Relaxed structures from a DFT study of Al substituting for Si at the (101) twin boundary in MnP-type NiSi

They can include metastable forms and reference structures, such as a clean host or a free molecule. Learned potentials proposed many of the starting structures, and made any amorphous part.

A slab (AlNi112Si111), relaxed in r2SCAN with the first 40 atoms held:
224
Lattice="6.6893 7.5588 0 -6.6893 7.5588 0 0 0 38.27" pbc="T T F"
Ni -0.835 4.032 16.086
Ni -0.835 11.591 16.086
Ni 2.51 3.987 16.232
Si -2.513 5.596 16.167
Si 0.843 5.596 16.166
Si 4.176 5.596 16.167
Ni 2.51 11.546 16.232
Si 0.843 13.155 16.166
Ni -5.717 7.916 16.297
Ni -2.641 7.917 16.297
Ni 0.972 7.916 16.297
Ni 4.048 7.916 16.297
Ni -2.233 2.606 17.647
Ni 0.563 2.605 17.648
Ni -2.233 10.165 17.647
Ni 0.563 10.163 17.648
Si -0.835 8.24 17.679
Si 5.854 8.24 17.679
Si -4.179 8.942 17.774
Si 2.51 8.942 17.774
Si -4.178 5.164 18.203
Si 2.511 5.164 18.203
Si -0.835 4.461 18.295
Ni -2.232 6.383 18.331
Ni 0.562 6.382 18.329
Ni 4.457 6.383 18.331
Si -0.835 12.02 18.295
Ni 0.562 13.941 18.329
Ni -2.638 4.144 19.686
Ni 0.971 4.143 19.681
Ni -2.638 11.704 19.686
Ni 0.971 11.702 19.681
Si 0.845 1.825 19.814
Ni -4.18 7.777 19.752
Ni 2.509 7.777 19.752
Si -2.514 9.383 19.81
Si 0.845 9.383 19.814
Si 4.175 9.383 19.81
Ni -0.833 7.823 19.89
Ni 5.856 7.823 19.89
Ni -0.835 3.484 6.493
Ni 2.509 3.48 6.496
Si -4.181 5.721 6.548
Si 2.511 5.721 6.548
Ni -5.85 7.279 6.548
Ni -2.513 7.28 6.548
Ni 0.842 7.28 6.548
Ni 4.181 7.28 6.548
Ni -0.835 11.04 6.493
Ni 2.509 11.039 6.496
Si -0.835 13.282 6.55
Si -0.836 5.726 6.551
Si -0.835 1.275 7.084
Si -4.182 8.833 7.094
Si -0.836 8.831 7.086
Si 2.51 8.832 7.094
Si -2.506 3.148 7.88
Si 0.835 3.148 7.88
Si -2.506 10.706 7.88
Si 0.836 10.706 7.88
Si -2.507 6.268 8.539
Si 0.837 6.268 8.538
Si 4.184 6.268 8.539
Si 0.836 13.827 8.538
Ni -0.835 4.717 8.748
Ni 2.51 4.717 8.747
Ni -0.835 12.274 8.748
Ni 2.509 12.276 8.747
Ni 0.831 0.975 8.788
Ni -2.503 8.533 8.788
Ni 0.832 8.533 8.788
Ni 4.188 8.534 8.788
Ni -4.18 6.922 10.149
Ni 2.51 6.922 10.149
Ni -2.508 3.211 10.177
Ni 0.836 3.211 10.178
Ni -0.835 6.92 10.155
Ni 5.854 6.92 10.156
Ni -2.508 10.77 10.177
Ni 0.836 10.77 10.177
Si -0.837 1.619 10.32
Si -4.181 9.183 10.303
Si -0.837 9.178 10.319
Si 2.509 9.183 10.303
Si -0.834 4.714 10.988
Si 2.511 4.719 10.983
Si -0.834 12.272 10.988
Si 2.511 12.278 10.983
Si -5.854 6.638 11.704
Si -2.505 6.638 11.704
Si 0.836 6.638 11.704
Si 4.184 6.638 11.705
Si 0.837 2.176 12.283
Si -2.505 9.734 12.283
Si 0.837 9.735 12.283
Si 4.184 9.734 12.283
Ni -4.18 8.158 12.445
Ni 2.51 8.158 12.445
Ni -0.834 8.156 12.487
Ni 5.856 8.156 12.487
Ni -2.512 4.431 12.55
Ni 0.845 4.431 12.55
Ni -2.512 11.989 12.55
Ni 0.845 11.99 12.551
Ni -0.836 2.787 13.848
Ni -0.836 10.346 13.848
Ni -4.18 10.383 13.854
Ni 2.509 10.383 13.854
Ni -5.858 6.643 13.975
Ni -2.504 6.643 13.975
Ni 0.832 6.643 13.975
Ni 4.186 6.643 13.975
Si -0.835 5.077 14.112
Si -0.835 12.636 14.112
Si -4.18 5.074 14.173
Si 2.51 5.075 14.173
Si -4.18 8.181 14.673
Si 2.51 8.181 14.673
Si -0.835 8.146 14.798
Si 5.854 8.145 14.798
Si 0.835 2.522 15.406
Si -2.506 10.081 15.405
Si 0.834 10.081 15.405
Si 4.183 10.081 15.405
Si -2.505 6.309 20.571
Si 0.833 6.307 20.569
Si 4.185 6.311 20.571
Si 0.835 13.867 20.569
Si -0.833 4.37 21.178
Si -0.832 11.93 21.176
Si 2.507 4.408 21.301
Si 2.508 11.965 21.302
Si -4.179 8.862 21.813
Si 2.509 8.862 21.813
Si -0.834 1.304 21.871
Si -0.836 8.863 21.87
Ni -2.503 2.868 22.01
Ni 0.833 2.868 22.011
Ni -2.504 10.427 22.009
Ni 0.831 10.427 22.011
Ni -4.181 6.611 22.122
Ni -0.835 6.575 22.127
Ni 2.505 6.613 22.119
Ni -0.832 14.135 22.124
Ni -5.842 8.219 23.449
Ni -2.513 8.218 23.44
Ni 0.841 8.219 23.449
Ni 4.177 8.216 23.436
Ni -0.829 4.374 23.488
Ni 2.505 4.374 23.526
Ni -0.828 11.932 23.483
Ni 2.506 11.933 23.529
Si 4.184 5.95 23.663
Si -2.505 5.952 23.671
Si 0.838 5.964 23.685
Si 0.836 13.523 23.685
Si -2.506 2.859 24.278
Si 0.837 2.861 24.285
Si -2.505 10.42 24.276
Si 0.832 10.42 24.284
Si -4.178 8.501 25.027
Si -0.835 8.495 25.022
Si 2.509 8.5 25.021
Si 5.857 8.495 25.016
Si -4.181 5.409 25.638
Si -0.836 5.401 25.624
Si 2.501 5.409 25.633
Si -0.829 12.96 25.619
Ni -0.839 3.145 25.842
Ni -5.852 6.992 25.826
Ni -2.507 6.988 25.77
Ni 0.832 6.992 25.826
Ni 4.182 6.988 25.76
Ni -0.843 10.703 25.846
Ni 2.511 10.707 25.847
Ni 2.517 3.147 25.85
Ni -2.504 4.737 27.182
Ni 0.829 4.788 27.177
Ni 4.185 4.755 27.16
Ni 0.844 12.347 27.177
Ni -0.822 0.934 27.289
Ni -4.179 8.493 27.297
Ni -0.833 8.493 27.297
Ni 2.498 8.493 27.289
Si 0.848 2.502 27.417
Si 0.826 10.061 27.417
Si -2.506 10.069 27.487
Si 4.183 10.061 27.471
Si -2.506 6.936 28.004
Si 4.183 6.945 27.988
Si -5.849 6.994 28.169
Si 0.833 6.993 28.169
Si 2.502 5.07 28.73
Si -0.826 12.629 28.732
Si -4.176 5.054 28.759
Si -0.837 5.054 28.76
Si -0.839 1.992 29.427
Ni 0.838 3.534 29.397
Si 2.511 9.55 29.429
Ni 0.838 11.094 29.397
Si -4.15 9.55 29.492
Si -0.867 9.55 29.49
Ni -2.508 11.218 29.528
Ni -2.508 3.606 29.602
Ni -4.013 7.217 29.629
Ni -1.002 7.217 29.63
Ni 2.691 7.223 29.631
Ni 5.672 7.224 29.633
Si 4.182 5.846 30.882
Si -2.507 5.885 30.909
Ni -0.426 5.035 30.977
Ni 2.124 5.027 30.959
Ni -0.449 12.586 30.96
Ni 2.101 12.595 30.976
Si -5.867 6.958 31.051
Si 0.853 6.957 31.052
Si 4.182 9.567 31.37
Ni -0.409 1.302 31.501
Ni -4.622 8.812 31.542
Ni -0.392 8.813 31.539
Ni 2.085 8.86 31.503
Al -2.507 9.887 31.574
Si 0.906 3.142 31.662
Si 0.772 10.701 31.662

A slab (AlNi112Si111), relaxed in r2SCAN with the first 40 atoms held:
224
Lattice="6.6893 7.5588 0 -6.6893 7.5588 0 0 0 38.27" pbc="T T F"
Ni -0.835 4.032 16.086
Ni -0.835 11.591 16.086
Ni 2.51 3.987 16.232
Si -2.513 5.596 16.167
Si 0.843 5.596 16.166
Si 4.176 5.596 16.167
Ni 2.51 11.546 16.232
Si 0.843 13.155 16.166
Ni -5.717 7.916 16.297
Ni -2.641 7.917 16.297
Ni 0.972 7.916 16.297
Ni 4.048 7.916 16.297
Ni -2.233 2.606 17.647
Ni 0.563 2.605 17.648
Ni -2.233 10.165 17.647
Ni 0.563 10.163 17.648
Si -0.835 8.24 17.679
Si 5.854 8.24 17.679
Si -4.179 8.942 17.774
Si 2.51 8.942 17.774
Si -4.178 5.164 18.203
Si 2.511 5.164 18.203
Si -0.835 4.461 18.295
Ni -2.232 6.383 18.331
Ni 0.562 6.382 18.329
Ni 4.457 6.383 18.331
Si -0.835 12.02 18.295
Ni 0.562 13.941 18.329
Ni -2.638 4.144 19.686
Ni 0.971 4.143 19.681
Ni -2.638 11.704 19.686
Ni 0.971 11.702 19.681
Si 0.845 1.825 19.814
Ni -4.18 7.777 19.752
Ni 2.509 7.777 19.752
Si -2.514 9.383 19.81
Si 0.845 9.383 19.814
Si 4.175 9.383 19.81
Ni -0.833 7.823 19.89
Ni 5.856 7.823 19.89
Ni -0.835 3.482 6.493
Ni 2.509 3.48 6.496
Si -4.179 5.721 6.549
Si 2.51 5.721 6.549
Ni -5.849 7.279 6.548
Ni -2.511 7.279 6.549
Ni 0.841 7.279 6.548
Ni 4.178 7.28 6.549
Ni -0.835 11.041 6.493
Ni 2.509 11.039 6.496
Si -0.835 5.724 6.551
Si -0.835 13.283 6.551
Si -0.836 1.273 7.086
Si -4.18 8.832 7.094
Si -0.835 8.832 7.086
Si 2.509 8.832 7.094
Si -2.506 3.148 7.88
Si 0.835 3.147 7.88
Si -2.506 10.707 7.88
Si 0.835 10.706 7.88
Si -2.506 6.268 8.539
Si 0.837 6.268 8.539
Si 4.183 6.268 8.539
Si 0.837 13.827 8.538
Ni -0.835 4.716 8.749
Ni 2.51 4.717 8.748
Ni -0.835 12.275 8.749
Ni 2.51 12.276 8.748
Ni 0.831 0.974 8.788
Ni -2.502 8.533 8.788
Ni 0.831 8.533 8.788
Ni 4.187 8.533 8.788
Ni -4.18 6.922 10.15
Ni 2.509 6.922 10.15
Ni -2.508 3.211 10.178
Ni 0.836 3.211 10.178
Ni -0.835 6.919 10.156
Ni 5.854 6.919 10.156
Ni -2.508 10.77 10.178
Ni 0.836 10.77 10.178
Si -0.837 1.619 10.32
Si -4.181 9.183 10.303
Si -0.837 9.178 10.32
Si 2.508 9.183 10.303
Si -0.834 4.713 10.988
Si 2.511 4.719 10.983
Si -0.834 12.272 10.988
Si 2.511 12.278 10.983
Si -5.854 6.637 11.704
Si -2.505 6.638 11.705
Si 0.835 6.637 11.704
Si 4.184 6.638 11.705
Si 0.837 2.176 12.283
Si -2.505 9.734 12.283
Si 0.837 9.735 12.283
Si 4.184 9.734 12.283
Ni -4.179 8.157 12.445
Ni 2.51 8.157 12.445
Ni -0.834 8.156 12.488
Ni 5.856 8.155 12.488
Ni -2.512 4.43 12.551
Ni 0.845 4.431 12.551
Ni -2.512 11.989 12.55
Ni 0.845 11.99 12.551
Ni -0.836 2.787 13.848
Ni -0.836 10.346 13.848
Ni -4.18 10.383 13.854
Ni 2.509 10.383 13.854
Ni -5.858 6.643 13.975
Ni -2.504 6.643 13.975
Ni 0.832 6.643 13.975
Ni 4.186 6.643 13.975
Si -0.835 5.077 14.112
Si -0.836 12.636 14.112
Si -4.18 5.074 14.173
Si 2.51 5.074 14.173
Si -4.18 8.181 14.673
Si 2.51 8.181 14.673
Si -0.835 8.145 14.798
Si 5.854 8.145 14.798
Si 0.835 2.522 15.405
Si -2.506 10.081 15.405
Si 0.834 10.081 15.405
Si 4.183 10.08 15.405
Si -2.505 6.309 20.571
Si 0.831 6.307 20.57
Si 4.185 6.311 20.573
Si 0.836 13.866 20.569
Si -0.833 4.371 21.179
Si -0.833 11.933 21.179
Si 2.508 4.41 21.303
Si 2.508 11.966 21.302
Si -4.173 8.862 21.809
Si 2.504 8.864 21.809
Si -0.829 1.307 21.867
Si -0.842 8.864 21.867
Ni -2.503 2.868 22.003
Ni 0.837 2.87 22.006
Ni -2.504 10.43 22.014
Ni 0.827 10.429 22.006
Ni -4.179 6.611 22.124
Ni -0.837 6.576 22.13
Ni 2.502 6.614 22.122
Ni -0.83 14.137 22.127
Ni -5.827 8.219 23.442
Ni -2.513 8.22 23.449
Ni 0.826 8.219 23.442
Ni 4.177 8.215 23.425
Ni -0.832 4.377 23.49
Ni 2.504 4.379 23.533
Ni -0.827 11.938 23.491
Ni 2.508 11.937 23.531
Si -2.506 5.956 23.678
Si 0.833 5.966 23.692
Si 4.184 5.95 23.663
Si 0.84 13.524 23.691
Si -2.506 2.857 24.266
Si 0.844 2.862 24.275
Si -2.505 10.426 24.284
Si 0.825 10.42 24.274
Si -0.824 0.934 24.978
Si -4.177 8.508 25.033
Si -0.837 8.502 25.029
Si 2.5 8.499 24.983
Si -4.183 5.414 25.645
Si -0.834 5.407 25.631
Si 2.498 5.414 25.649
Si -0.826 12.964 25.635
Ni -0.831 3.15 25.824
Ni -5.846 6.993 25.83
Ni -2.508 6.997 25.782
Ni 0.825 6.993 25.831
Ni 4.182 6.993 25.75
Ni 2.503 10.712 25.83
Ni 2.511 3.155 25.859
Ni -0.838 10.711 25.854
Ni 4.184 4.745 27.194
Ni -2.505 4.755 27.184
Ni 0.817 4.784 27.212
Ni 2.495 8.469 27.235
Ni 5.871 8.469 27.235
Ni 0.857 12.343 27.212
Ni -4.177 8.494 27.311
Ni -0.837 8.494 27.311
Si 0.848 2.507 27.413
Si 0.826 10.065 27.414
Si 4.182 10.064 27.39
Si -2.507 10.073 27.49
Si -2.507 6.932 28.022
Si 4.183 6.943 27.968
Si -5.844 6.987 28.176
Si 0.829 6.988 28.177
Si -4.164 5.053 28.81
Si -0.85 5.054 28.81
Si 2.499 5.055 28.76
Si -0.824 12.613 28.76
Si -0.896 1.992 29.24
Si 2.569 9.551 29.244
Ni 0.802 3.501 29.467
Si -4.188 9.541 29.46
Si -0.83 9.542 29.457
Ni 0.872 11.06 29.467
Ni -2.507 3.581 29.619
Ni 2.709 7.255 29.634
Ni 5.655 7.256 29.634
Ni -2.509 11.174 29.609
Ni -3.999 7.222 29.673
Ni -1.016 7.223 29.675
Si -2.508 5.79 30.89
Ni -0.378 5.086 31.035
Ni 2.127 5.119 30.958
Si 4.182 5.884 31.011
Ni 2.053 12.645 31.035
Ni -0.453 12.676 30.959
Si -5.887 7.051 31.081
Si 0.871 7.052 31.08
Ni -0.212 1.557 31.239
Al 4.184 8.717 31.234
Ni 1.891 9.114 31.244
Si -2.507 9.61 31.368
Ni -4.551 8.866 31.57
Ni -0.462 8.87 31.566
Si 1.097 3.302 31.777
Si 0.584 10.861 31.777
